Relaxed crystal structures

AgBiS2 (Fd-3m), relaxed in r2SCAN:
{"group": "Fd-3m", "origin": 2, "cell": {"a": 11.269}, "sites": [["Ag", "16c", 0, 0, 0], ["Bi", "16d", 0.5, 0.5, 0.5], ["S", "32e", 0.2482, 0.2482, 0.2482]]}

AgBi2CuSe4 (Imma), relaxed in r2SCAN:
{"group": "Imma", "cell": {"a": 8.119, "b": 8.153, "c": 11.439}, "sites": [["Cu", "4a", 0, 0, 0], ["Ag", "4d", 0.25, 0.25, 0.75], ["Bi", "4b", 0, 0, 0.5], ["Bi", "4c", 0.25, 0.25, 0.25], ["Se", "8h", 0, 0.9916, 0.2368], ["Se", "8i", 0.2296, 0.25, 0.9951]]}

Ag2Bi2SeS3 (R-3m), relaxed in r2SCAN:
{"group": "R-3m", "cell": {"a": 8.075, "c": 19.609}, "sites": [["Ag", "3a", 0, 0, 0], ["Ag", "9d", 0.5, 0, 0.5], ["Bi", "3b", 0, 0, 0.5], ["Bi", "9e", 0.5, 0, 0], ["Se", "6c", 0, 0, 0.242], ["S", "18h", 0.1666, 0.8334, 0.0826]]}
